Relaxed structures: Fm-3m Al(111) on Pm-3m HoRh(110)

12 cells of Al(111) on 5 of HoRh(110), with [01-1] along [1-1-2]; the film is strained by +0.0% and −2.1% in the plane and +1.0% along its normal. The learned potential PET-MAD placed the film on the substrate, for up to three pairs of terminations. DFT then relaxed up to 6 Å on each side of the interface, with the rest of the substrate held and the rest of the film rigid, and the same atoms of each slab alone.

The strained slab of Fm-3m Al(111) alone (Al72), relaxed in r2SCAN+rVV10:
72
Lattice="-6.7485 4.7719 0 -3.3742 -9.5438 0 0 0 25.6" pbc="T T F"
Al -3.628 -7.613 6.986
Al -5.877 -6.022 6.986
Al -3.347 -4.829 6.986
Al -8.127 -4.432 6.986
Al -5.596 -3.239 6.986
Al -3.065 -2.046 6.986
Al -7.846 -1.648 6.986
Al -0.535 -0.853 6.986
Al -5.315 -0.455 6.986
Al -2.784 0.738 6.986
Al -7.564 1.136 6.986
Al -5.034 2.329 6.986
Al -4.296 -6.148 9.358
Al -1.765 -4.955 9.358
Al -6.545 -4.557 9.358
Al -4.015 -3.364 9.358
Al -8.795 -2.967 9.358
Al -1.484 -2.171 9.358
Al -6.264 -1.774 9.358
Al -3.734 -0.581 9.358
Al -1.203 0.612 9.358
Al -5.983 1.01 9.358
Al -3.452 2.203 9.358
Al -5.702 3.794 9.358
Al -5.252 -7.485 11.64
Al -2.721 -6.292 11.64
Al -7.501 -5.894 11.64
Al -4.971 -4.701 11.64
Al -9.751 -4.303 11.64
Al -2.44 -3.508 11.64
Al -7.22 -3.11 11.64
Al -4.689 -1.917 11.64
Al -2.159 -0.724 11.64
Al -6.939 -0.327 11.64
Al -4.408 0.866 11.64
Al -6.658 2.457 11.64
Al -3.658 -7.617 13.96
Al -5.908 -6.027 13.96
Al -3.377 -4.834 13.96
Al -8.157 -4.436 13.96
Al -5.627 -3.243 13.96
Al -3.096 -2.05 13.96
Al -7.876 -1.652 13.96
Al -0.565 -0.857 13.96
Al -5.346 -0.459 13.96
Al -2.815 0.734 13.96
Al -7.595 1.131 13.96
Al -5.064 2.324 13.96
Al -4.302 -6.152 16.273
Al -1.771 -4.959 16.273
Al -6.552 -4.562 16.273
Al -4.021 -3.369 16.273
Al -8.801 -2.971 16.273
Al -1.49 -2.176 16.273
Al -6.27 -1.778 16.273
Al -3.74 -0.585 16.273
Al -1.209 0.608 16.273
Al -5.989 1.006 16.273
Al -3.458 2.199 16.273
Al -5.708 3.789 16.273
Al -5.234 -7.477 18.607
Al -2.704 -6.284 18.607
Al -7.484 -5.887 18.607
Al -4.953 -4.694 18.607
Al -9.733 -4.296 18.607
Al -2.422 -3.501 18.607
Al -7.203 -3.103 18.607
Al -4.672 -1.91 18.607
Al -2.141 -0.717 18.607
Al -6.921 -0.319 18.607
Al -4.391 0.874 18.607
Al -6.64 2.464 18.607
